Cr4AgHgSe8 (F-43m)

This crystal was built from Cr4AgZnSe8 (F-43m; itself a constructed crystal) by replacing Zn by Hg.

How was it computed?
Structure relaxed by r2SCAN in our DFT code. Relaxed separately: the hybrid HSE06 (our DFT code) and PBEsol (our DFT code).

Computing times, on virtual CPUs of a shared AMD EPYC server
Method | k-points | One run
r2SCAN (our DFT code) | 5×5×5 | 2.4 min on 1 CPU
PBEsol (our DFT code) | 5×5×5 | 94 s on 1 CPU
TPSS (VASP) | 5×5×5 | not given
HSE06 (our DFT code) | 5×5×5 | 89 s on 16 CPUs
PBEsol+DMFT (w2dynamics) | 6×6×6 | not given
One run is the wall time to compute the 14-atom cell from scratch, at fixed geometry with those k-points, plus any analysis of its bands, orbitals and charges, which differs between methods. DMFT's k-points and times are for primitive cells, which can have fewer atoms, and one run covers its bands and all the iterations of its loop.

HSE06 tends to make a metal's bands too wide and its moments too large, so a GGA is often nearer to measurement. The density of states is a broadened average over interpolated bands, and can be 20% or more from the value at the Fermi level itself. Bulk Cr4AgHgSe8 was computed with parallel spins. At its relaxed geometry under PBEsol, the lower of two antiparallel starts ends about 25 meV per magnetic atom higher, and no other order was tried. The k-mesh alone can make changes of about 3% in the density of states, so its trend here is hardly resolved.

Where are the atoms?
The crystal is cubic, F-43m (No. 216), with a = 10.754 Å. Its sites are Cr 16e (0.1270, 0.1270, 0.6270); Hg 4c (1/4, 1/4, 1/4); Se 16e (0.1096, 0.1096, 0.3904), 16e (0.1384, 0.1384, 0.8616); Ag 4a (0, 0, 0).

What does the calculation predict?
Formation energy (eV/atom): r2SCAN gives −0.677, HSE06 gives −0.698, PBEsol gives −0.399
Spin moment per atom (μB): r2SCAN gives 0.81, HSE06 gives 0.80, PBEsol gives 0.79
Volume per atom (Å³): r2SCAN gives 22.21, HSE06 gives 22.27, PBEsol gives 21.27
Bulk modulus (GPa): r2SCAN gives 72, PBEsol gives 77
Density of states within 0.4 eV of E_F (states/eV per atom): r2SCAN gives 0.29, HSE06 gives 0.23, PBEsol gives 0.32
Shear modulus (GPa): r2SCAN gives 19, PBEsol gives 17

It has no band gap in r2SCAN. It has none in HSE06 either. Dynamical mean-field theory (PBEsol+DMFT in w2dynamics; U = 4.5 eV and J = 0.7 eV on Cr d; a static U of 3 eV on Se p) describes the paramagnet at 600 K. Such results depend on U and J, and some true Mott insulators stay metals. The paramagnet is a bad metal with frozen moments, and no quasiparticles at the Fermi level. It has unscreened d moments of up to 3.2 μB.

What is known of its stability?
At 0 K, PBEsol finds no imaginary vibration at the zone centre.